Relaxed crystal structures

Na2Mg(SO3)2·2H2O (P-1), relaxed in r2SCAN+rVV10:
{"group": "P-1", "cell": {"a": 5.164, "b": 5.785, "c": 7.448, "alpha": 103.07, "beta": 109.43, "gamma": 106.35}, "sites": [["Na", "2i", 0.157, 0.4933, 0.8228], ["Mg", "1a", 0, 0, 0], ["H", "2i", 0.2296, 0.2624, 0.3961], ["H", "2i", 0.3563, 0.4586, 0.2999], ["S", "2i", 0.424, 0.0962, 0.7572], ["O", "2i", 0.1793, 0.307, 0.2719], ["O", "2i", 0.2334, 0.7986, 0.14], ["O", "2i", 0.3434, 0.185, 0.9359], ["O", "2i", 0.3552, 0.2722, 0.6375]]}

MgH6C2O6S2 (P-3), relaxed in r2SCAN+rVV10:
{"group": "P-3", "cell": {"a": 4.965, "c": 9.605}, "sites": [["Mg", "1a", 0, 0, 0], ["S", "2d", "1/3", "2/3", 0.1671], ["C", "2d", "1/3", "2/3", 0.3513], ["O", "6g", 0.2898, 0.3638, 0.1274], ["H", "6g", 0.3559, 0.8857, 0.3862]]}

MgAl2H8 (P-3m1), relaxed in r2SCAN+rVV10:
{"group": "P-3m1", "cell": {"a": 5.202, "c": 5.721}, "sites": [["Mg", "1a", 0, 0, 0], ["Al", "2d", "1/3", "2/3", 0.6976], ["H", "2d", "1/3", "2/3", 0.4181], ["H", "6i", 0.1675, 0.8325, 0.8041]]}

Mg(BH4)2 (P-3m1), relaxed in r2SCAN+rVV10:
{"group": "P-3m1", "cell": {"a": 4.567, "c": 5.428}, "sites": [["Mg", "1a", 0, 0, 0], ["B", "2d", "1/3", "2/3", 0.7146], ["H", "2d", "1/3", "2/3", 0.495], ["H", "6i", 0.1874, 0.8126, 0.7891]]}

Mg(BF4)(HF2) (Cmme), relaxed in r2SCAN+rVV10:
{"group": "Cmme", "cell": {"a": 6.297, "b": 9.734, "c": 6.959}, "sites": [["Mg", "4e", 0.25, 0.25, 0], ["H", "4c", 0, 0, 0], ["B", "4g", 0, 0.25, 0.3994], ["F", "8m", 0, 0.1151, 0.9681], ["F", "8n", 0.183, 0.25, 0.2662], ["F", "8m", 0, 0.1324, 0.4991]]}

MgSiH2F8 (P-1), relaxed in r2SCAN+rVV10:
{"group": "P-1", "cell": {"a": 4.901, "b": 5.072, "c": 5.498, "alpha": 112.58, "beta": 89.49, "gamma": 91.54}, "sites": [["Mg", "1a", 0, 0, 0], ["Si", "1e", 0.5, 0.5, 0], ["F", "2i", 0.2342, 0.2618, 0.897], ["F", "2i", 0.688, 0.2511, 0.0512], ["F", "2i", 0.1176, 0.2311, 0.3693], ["F", "2i", 0.3854, 0.608, 0.3124], ["H", "2i", 0.2309, 0.3956, 0.3752]]}

Mg(HF)2(BF4)2 (P21/c), relaxed in r2SCAN+rVV10:
{"group": "P2_1/c", "cell": {"a": 6.183, "b": 7.129, "c": 9.46, "beta": 130.51}, "sites": [["Mg", "2a", 0, 0, 0], ["B", "4e", 0.0728, 0.3737, 0.8457], ["F", "4e", 0.1645, 0.2007, 0.9481], ["F", "4e", 0.1334, 0.3602, 0.7245], ["F", "4e", 0.2092, 0.5217, 0.9614], ["F", "4e", 0.7756, 0.3841, 0.7349], ["F", "4e", 0.6374, 0.1424, 0.8439], ["H", "4e", 0.6555, 0.251, 0.7907]]}

MgH6F8 (P-3), relaxed in r2SCAN+rVV10:
{"group": "P-3", "cell": {"a": 5.914, "c": 4.769}, "sites": [["Mg", "1a", 0, 0, 0], ["F", "2d", "1/3", "2/3", 0.3062], ["F", "6g", 0.2937, 0.2575, 0.2316], ["H", "6g", 0.3129, 0.4342, 0.2683]]}

MgBeH3F7 (P3), relaxed in r2SCAN+rVV10:
{"group": "P3", "cell": {"a": 5.492, "c": 4.633}, "sites": [["Mg", "1a", 0, 0, 0.5], ["Be", "1b", "1/3", "2/3", 0.4074], ["F", "1b", "1/3", "2/3", 0.7628], ["F", "3d", 0.2131, 0.3606, 0.3163], ["F", "3d", 0.8859, 0.2082, 0.7961], ["H", "3d", 0.0422, 0.3912, 0.8368]]}

MgSiF6·2H2O (P-1), relaxed in r2SCAN+rVV10:
{"group": "P-1", "cell": {"a": 4.811, "b": 5.183, "c": 5.615, "alpha": 116.13, "beta": 90.04, "gamma": 89.84}, "sites": [["Mg", "1a", 0, 0, 0], ["Si", "1e", 0.5, 0.5, 0], ["F", "2i", 0.2143, 0.2871, 0.9266], ["F", "2i", 0.6739, 0.2624, 0.081], ["O", "2i", 0.1018, 0.2036, 0.3854], ["F", "2i", 0.3972, 0.679, 0.3163], ["H", "2i", 0.2813, 0.2193, 0.469], ["H", "2i", 0.962, 0.2704, 0.524]]}

Mg(HF)2(BF4)2 (P-1), relaxed in r2SCAN+rVV10:
{"group": "P-1", "cell": {"a": 4.723, "b": 7.315, "c": 5.087, "alpha": 99.35, "beta": 89.56, "gamma": 66.2}, "sites": [["Mg", "1a", 0, 0, 0], ["B", "2i", 0.3267, 0.2748, 0.2857], ["F", "2i", 0.0725, 0.2237, 0.2227], ["F", "2i", 0.6022, 0.087, 0.218], ["F", "2i", 0.3088, 0.3392, 0.5622], ["F", "2i", 0.3411, 0.4119, 0.1437], ["F", "2i", 0.1881, 0.8271, 0.2642], ["H", "2i", 0.3963, 0.7442, 0.3047]]}

Mg(HF)2(BF4)2 (P21/c), relaxed in r2SCAN+rVV10:
{"group": "P2_1/c", "cell": {"a": 5.015, "b": 4.959, "c": 13.497, "beta": 112.72}, "sites": [["Mg", "2a", 0, 0, 0], ["B", "4e", 0.406, 0.4936, 0.1275], ["F", "4e", 0.3338, 0.2354, 0.0781], ["F", "4e", 0.2583, 0.6852, 0.0442], ["F", "4e", 0.702, 0.5346, 0.1571], ["F", "4e", 0.3188, 0.5178, 0.2102], ["F", "4e", 0.0949, 0.0374, 0.8717], ["H", "4e", 0.1672, 0.201, 0.8517]]}

Mg(HF)2(BF4)2 (P21/c), relaxed in r2SCAN+rVV10:
{"group": "P2_1/c", "cell": {"a": 7.246, "b": 6.872, "c": 7.443, "beta": 120.42}, "sites": [["Mg", "2a", 0, 0, 0], ["B", "4e", 0.249, 0.0997, 0.7509], ["F", "4e", 0.1117, 0.9997, 0.8068], ["F", "4e", 0.1163, 0.2361, 0.5929], ["F", "4e", 0.319, 0.962, 0.6602], ["F", "4e", 0.4103, 0.1916, 0.9164], ["F", "4e", 0.2669, 0.8774, 0.215], ["H", "4e", 0.303, 0.7441, 0.2011]]}
